Relaxed structures from a DFT study of Mo(HBr)(NH2)Br2 adsorbed on Mo/N-terminated β-Mo2N(001)

They can include metastable forms and reference structures, such as a clean host or a free molecule. Learned potentials proposed many of the starting structures, and made any amorphous part.

A slab (Br3H3Mo73N37), relaxed in rev-vdW-DF2 with the first 72 atoms held:
116
Lattice="12.0037 0 0 -3.0009 9.0027 0 0 0 27.5" pbc="T T F"
Mo 1.511 1.5 6
Mo 7.512 1.5 6
Mo -1.49 4.501 6
Mo 4.511 4.501 6
Mo 1.51 7.502 6
Mo 7.512 7.502 6
N 0.01 0 6.094
N 6.012 0 6.094
N 3.011 3.001 6.094
N 9.013 3.001 6.094
N 0.01 6.002 6.094
N 6.012 6.002 6.094
Mo 4.511 1.5 6.189
Mo 10.513 1.5 6.189
Mo 1.511 4.501 6.189
Mo 7.512 4.501 6.189
Mo -1.49 7.502 6.189
Mo 4.511 7.502 6.189
Mo 3.011 0 7.997
Mo 9.013 0 7.997
Mo 0.01 3.001 7.997
Mo 6.012 3.001 7.997
Mo 3.011 6.002 7.997
Mo 9.013 6.002 7.997
N 1.511 1.5 8.091
N 7.512 1.5 8.091
N -1.49 4.501 8.091
N 4.511 4.501 8.091
N 1.51 7.502 8.091
N 7.512 7.502 8.091
Mo 0.01 0 8.185
Mo 6.012 0 8.185
Mo 3.011 3.001 8.185
Mo 9.013 3.001 8.185
Mo 0.01 6.002 8.185
Mo 6.012 6.002 8.185
Mo 4.511 1.5 9.993
Mo 10.513 1.5 9.993
Mo 1.511 4.501 9.993
Mo 7.512 4.501 9.993
Mo -1.49 7.502 9.993
Mo 4.511 7.502 9.993
N 3.011 0 10.088
N 9.013 0 10.088
N 0.01 3.001 10.088
N 6.012 3.001 10.088
N 3.011 6.002 10.088
N 9.013 6.002 10.088
Mo 1.511 1.5 10.182
Mo 7.512 1.5 10.182
Mo -1.49 4.501 10.182
Mo 4.511 4.501 10.182
Mo 1.51 7.502 10.182
Mo 7.512 7.502 10.182
Mo 0.01 0 11.99
Mo 6.012 0 11.99
Mo 3.011 3.001 11.99
Mo 9.013 3.001 11.99
Mo 0.01 6.002 11.99
Mo 6.012 6.002 11.99
N 4.511 1.5 12.084
N 10.513 1.5 12.084
N 1.511 4.501 12.084
N 7.512 4.501 12.084
N -1.49 7.502 12.084
N 4.511 7.502 12.084
Mo 3.011 0 12.178
Mo 9.013 0 12.178
Mo 0.01 3.001 12.178
Mo 6.012 3.001 12.178
Mo 3.011 6.002 12.178
Mo 9.013 6.002 12.178
N 11.995 0.018 14.028
Mo 1.528 1.499 14.015
N 6.017 6.007 14.046
N 3.027 8.978 14.048
N 3.03 2.986 14.068
N 9.011 3.007 14.057
Mo 4.505 4.483 14.108
N 0.001 6.007 14.068
Mo 7.522 1.491 14.154
Mo -1.511 4.533 14.163
Mo 1.532 4.492 14.244
Mo -1.482 7.51 14.248
Mo 1.496 7.504 14.157
Mo 7.516 7.526 14.169
Mo 10.469 1.444 14.255
Mo 4.519 1.496 14.252
Mo 7.525 4.514 14.26
Mo 4.567 7.547 14.252
Mo 9.009 0.011 15.984
Mo 5.987 0.052 16.034
Mo 0.001 3.008 15.991
Mo 6.029 3.006 15.968
Mo 8.97 2.982 16.047
Mo 3.024 6.028 16.023
Mo 6.03 6.002 16.04
Mo 9.006 5.978 15.991
Mo -0.059 8.965 15.989
N 1.488 1.489 16.078
Mo 0.112 5.903 16.089
Mo -2.958 8.879 16.07
N 4.591 4.478 16.233
Mo 2.897 3.155 16.259
N 10.455 4.518 16.302
N 1.504 7.536 16.272
N 7.477 7.492 16.335
N 7.512 1.484 16.352
Mo 1.711 4.275 17.909
N 0.113 2.944 18.121
Br -1.526 8.34 18.282
H 0.284 1.986 18.45
H -0.729 3.309 18.582
Br 3.282 6.169 18.648
Br 2.466 3.099 20.32
H 3.428 4.079 20.773

A slab (Br3H3Mo73N37), relaxed in rev-vdW-DF2 with the first 72 atoms held:
116
Lattice="12.0037 0 0 -3.0009 9.0027 0 0 0 27.5" pbc="T T F"
Mo 1.511 1.5 6
Mo 7.512 1.5 6
Mo -1.49 4.501 6
Mo 4.511 4.501 6
Mo 1.51 7.502 6
Mo 7.512 7.502 6
N 0.01 0 6.094
N 6.012 0 6.094
N 3.011 3.001 6.094
N 9.013 3.001 6.094
N 0.01 6.002 6.094
N 6.012 6.002 6.094
Mo 4.511 1.5 6.189
Mo 10.513 1.5 6.189
Mo 1.511 4.501 6.189
Mo 7.512 4.501 6.189
Mo -1.49 7.502 6.189
Mo 4.511 7.502 6.189
Mo 3.011 0 7.997
Mo 9.013 0 7.997
Mo 0.01 3.001 7.997
Mo 6.012 3.001 7.997
Mo 3.011 6.002 7.997
Mo 9.013 6.002 7.997
N 1.511 1.5 8.091
N 7.512 1.5 8.091
N -1.49 4.501 8.091
N 4.511 4.501 8.091
N 1.51 7.502 8.091
N 7.512 7.502 8.091
Mo 0.01 0 8.185
Mo 6.012 0 8.185
Mo 3.011 3.001 8.185
Mo 9.013 3.001 8.185
Mo 0.01 6.002 8.185
Mo 6.012 6.002 8.185
Mo 4.511 1.5 9.993
Mo 10.513 1.5 9.993
Mo 1.511 4.501 9.993
Mo 7.512 4.501 9.993
Mo -1.49 7.502 9.993
Mo 4.511 7.502 9.993
N 3.011 0 10.088
N 9.013 0 10.088
N 0.01 3.001 10.088
N 6.012 3.001 10.088
N 3.011 6.002 10.088
N 9.013 6.002 10.088
Mo 1.511 1.5 10.182
Mo 7.512 1.5 10.182
Mo -1.49 4.501 10.182
Mo 4.511 4.501 10.182
Mo 1.51 7.502 10.182
Mo 7.512 7.502 10.182
Mo 0.01 0 11.99
Mo 6.012 0 11.99
Mo 3.011 3.001 11.99
Mo 9.013 3.001 11.99
Mo 0.01 6.002 11.99
Mo 6.012 6.002 11.99
N 4.511 1.5 12.084
N 10.513 1.5 12.084
N 1.511 4.501 12.084
N 7.512 4.501 12.084
N -1.49 7.502 12.084
N 4.511 7.502 12.084
Mo 3.011 0 12.178
Mo 9.013 0 12.178
Mo 0.01 3.001 12.178
Mo 6.012 3.001 12.178
Mo 3.011 6.002 12.178
Mo 9.013 6.002 12.178
N 3.005 3.003 14.035
N -0.008 6.01 14.049
N 3.011 8.995 14.033
N 0.006 0 14.054
Mo 1.501 1.525 14.068
N 9.008 2.998 14.063
N 6.019 5.987 14.058
Mo 1.53 7.497 14.072
Mo 4.531 1.52 14.213
Mo 7.49 1.488 14.162
Mo -1.504 4.511 14.168
Mo 4.506 4.468 14.161
Mo -1.552 7.452 14.235
Mo 7.525 7.494 14.164
Mo 10.519 1.506 14.27
Mo 1.505 4.527 14.252
Mo 7.526 4.508 14.27
Mo 4.506 7.473 14.258
Mo 9.028 0.002 15.975
Mo 0.002 3.006 15.974
Mo -0.021 5.99 16.045
Mo 3.006 5.998 15.969
Mo 6.011 6.039 16.047
Mo 9.016 6.008 15.986
Mo 6.012 0.007 16.098
Mo 5.964 2.942 16.069
Mo 3.016 3.01 16.102
Mo 9.055 3 16.056
Mo 8.992 8.974 16.055
Mo 3.14 0.138 16.199
N 1.439 1.512 16.177
N 1.506 7.444 16.187
N 7.568 1.492 16.28
N 4.523 4.541 16.286
N 10.495 4.513 16.363
N 7.512 7.487 16.361
Mo 4.191 1.193 18.101
N 5.752 2.738 18.159
H 6.599 2.408 18.633
H 5.423 3.59 18.626
Br 2.584 3.123 18.712
Br 3.116 8.586 18.716
Br -0.472 8.548 19.359
H -0.236 8.76 20.827

A slab (Br3H3Mo73N37), relaxed in rev-vdW-DF2 with the first 72 atoms held:
116
Lattice="12.0037 0 0 -3.0009 9.0027 0 0 0 27.5" pbc="T T F"
Mo 1.511 1.5 6
Mo 7.512 1.5 6
Mo -1.49 4.501 6
Mo 4.511 4.501 6
Mo 1.51 7.502 6
Mo 7.512 7.502 6
N 0.01 0 6.094
N 6.012 0 6.094
N 3.011 3.001 6.094
N 9.013 3.001 6.094
N 0.01 6.002 6.094
N 6.012 6.002 6.094
Mo 4.511 1.5 6.189
Mo 10.513 1.5 6.189
Mo 1.511 4.501 6.189
Mo 7.512 4.501 6.189
Mo -1.49 7.502 6.189
Mo 4.511 7.502 6.189
Mo 3.011 0 7.997
Mo 9.013 0 7.997
Mo 0.01 3.001 7.997
Mo 6.012 3.001 7.997
Mo 3.011 6.002 7.997
Mo 9.013 6.002 7.997
N 1.511 1.5 8.091
N 7.512 1.5 8.091
N -1.49 4.501 8.091
N 4.511 4.501 8.091
N 1.51 7.502 8.091
N 7.512 7.502 8.091
Mo 0.01 0 8.185
Mo 6.012 0 8.185
Mo 3.011 3.001 8.185
Mo 9.013 3.001 8.185
Mo 0.01 6.002 8.185
Mo 6.012 6.002 8.185
Mo 4.511 1.5 9.993
Mo 10.513 1.5 9.993
Mo 1.511 4.501 9.993
Mo 7.512 4.501 9.993
Mo -1.49 7.502 9.993
Mo 4.511 7.502 9.993
N 3.011 0 10.088
N 9.013 0 10.088
N 0.01 3.001 10.088
N 6.012 3.001 10.088
N 3.011 6.002 10.088
N 9.013 6.002 10.088
Mo 1.511 1.5 10.182
Mo 7.512 1.5 10.182
Mo -1.49 4.501 10.182
Mo 4.511 4.501 10.182
Mo 1.51 7.502 10.182
Mo 7.512 7.502 10.182
Mo 0.01 0 11.99
Mo 6.012 0 11.99
Mo 3.011 3.001 11.99
Mo 9.013 3.001 11.99
Mo 0.01 6.002 11.99
Mo 6.012 6.002 11.99
N 4.511 1.5 12.084
N 10.513 1.5 12.084
N 1.511 4.501 12.084
N 7.512 4.501 12.084
N -1.49 7.502 12.084
N 4.511 7.502 12.084
Mo 3.011 0 12.178
Mo 9.013 0 12.178
Mo 0.01 3.001 12.178
Mo 6.012 3.001 12.178
Mo 3.011 6.002 12.178
Mo 9.013 6.002 12.178
N -0.005 0.027 14.026
N -0.006 6.01 14.05
N 6.007 5.993 14.043
N 3.033 8.988 14.04
N 3.022 2.985 14.077
N 9.012 3.003 14.051
Mo -1.503 4.524 14.15
Mo 1.503 7.487 14.108
Mo 7.51 7.515 14.11
Mo 1.515 1.488 14.159
Mo 7.52 1.495 14.154
Mo 1.506 4.516 14.24
Mo 4.514 4.472 14.156
Mo 4.568 7.546 14.243
Mo 4.502 1.474 14.255
Mo 10.473 1.45 14.262
Mo 7.514 4.502 14.256
Mo -1.492 7.507 14.259
Mo 3.033 0.022 15.969
Mo 6.02 0.028 16.034
Mo 9.009 0.016 15.969
Mo 0.021 3.001 16.024
Mo 6.016 2.999 15.975
Mo 8.963 2.976 16.045
Mo 3.046 6.01 16.017
Mo 6.015 5.956 16.03
Mo 9.044 6.055 16.023
Mo 2.923 3.091 16.105
Mo -2.938 8.885 16.071
Mo 0.15 5.862 16.206
N 7.437 7.508 16.221
N 1.497 7.56 16.212
N 1.505 1.458 16.28
N 4.548 4.458 16.293
N 10.431 4.498 16.266
N 7.501 1.492 16.354
Mo 1.314 4.71 17.916
N 0.044 3.076 18.15
Br 9.487 7.49 18.424
H 0.44 2.227 18.568
H -0.864 3.265 18.591
Br 3.189 6.298 18.615
H -0.951 6.493 19.399
Br 0.011 5.654 20.214
